Relaxed structures: In0.1875Al0.125Ga0.6875As/Al0.875Ga0.125As0.8125P0.1875 on GaAs(001)

Each layer is strained to the substrate's lattice, and an alloy is one quasirandom cell.

A superlattice of the two layers (Al22As43Ga21In5P5), relaxed in r2SCAN:
96
Lattice="7.9917 0 0 0 7.9917 0 0 0 34.2334" pbc="T T T"
Ga 4.009 4.04 0.727
Ga 7.979 4 0.729
In 3.995 7.949 0.749
In 0.001 7.99 0.781
As 1.986 4.01 2.156
As 6.006 4.007 2.177
As 2.007 7.987 2.389
As 5.985 7.987 2.388
Ga 1.989 2.061 3.669
Ga 6.003 2.055 3.678
Ga 1.977 5.937 3.688
Ga 6.013 5.941 3.693
As 0.002 2.011 5.124
As 3.994 2.106 5.055
As 3.994 5.889 5.056
As -0.001 5.982 5.144
Al 0.001 0.003 6.571
In 3.993 0.001 6.569
Ga 0.001 3.993 6.553
Ga 3.996 3.998 6.559
As 1.997 3.986 7.964
As 5.996 3.994 7.963
As 1.899 -0.001 8.103
As 6.088 0.002 8.101
Al 1.983 2.042 9.444
Ga 6.01 2.051 9.448
Ga 1.983 5.936 9.438
Ga 6.009 5.941 9.443
As 3.993 2.094 10.831
As 3.995 5.903 10.833
As 0.005 2.113 10.865
As 0.002 5.884 10.866
In 3.999 0.005 12.361
In 7.99 0.003 12.364
Ga 0.003 3.998 12.397
Ga 3.994 3.997 12.361
As 2.006 3.996 13.826
As 5.987 3.996 13.808
As 2 0.005 13.983
As 5.993 0.003 13.986
Ga 1.997 2.031 15.318
Ga 5.995 2.044 15.303
Ga 2.002 5.965 15.307
Ga 5.991 5.951 15.296
As 4.005 2.014 16.724
As 7.983 2.019 16.74
As 4.003 5.98 16.719
As 7.986 5.977 16.716
Al 0.005 4.011 18.149
Ga 3.995 3.999 18.137
Al 4.041 7.99 18.128
Al 7.947 7.98 18.134
As 5.99 4.005 19.541
As 2.005 7.983 19.502
P 5.987 7.984 19.507
As 2.005 4.008 19.562
Al 5.989 1.949 20.876
Al 2.003 1.978 20.924
Ga 5.951 6.041 20.914
Al 2.046 6.017 20.962
As 4.012 1.981 22.314
As 7.975 1.98 22.307
P 4.012 6.015 22.316
As 7.98 6.013 22.311
Al 7.946 -0.001 23.742
Al 4.007 4.039 23.661
Al 7.981 3.997 23.696
Al 4.04 7.952 23.707
As 2.006 4.003 25.096
As 5.985 4.001 25.102
As 2.006 7.985 25.086
P 5.985 7.985 25.09
Al 5.987 1.948 26.459
Al 2.001 1.983 26.504
Al 1.996 6.008 26.513
Al 5.994 6.042 26.467
As 4.011 1.963 27.898
As 7.973 1.966 27.904
As 4.01 6.026 27.898
As 7.974 6.024 27.903
Ga 4.008 3.995 29.258
Al 7.98 4.002 29.268
Al 4.038 7.988 29.366
Al 7.948 7.982 29.377
As 2.003 4.002 30.658
As 5.988 3.992 30.678
As 2.007 7.981 30.752
P 5.983 7.978 30.751
Al 2.004 2.032 32.1
Al 5.985 1.979 32.073
Al 2.05 5.953 32.132
Ga 5.946 5.991 32.104
As 4.003 2.084 33.491
As 7.983 2.077 33.471
P 4.003 5.906 33.486
As 7.988 5.916 33.469
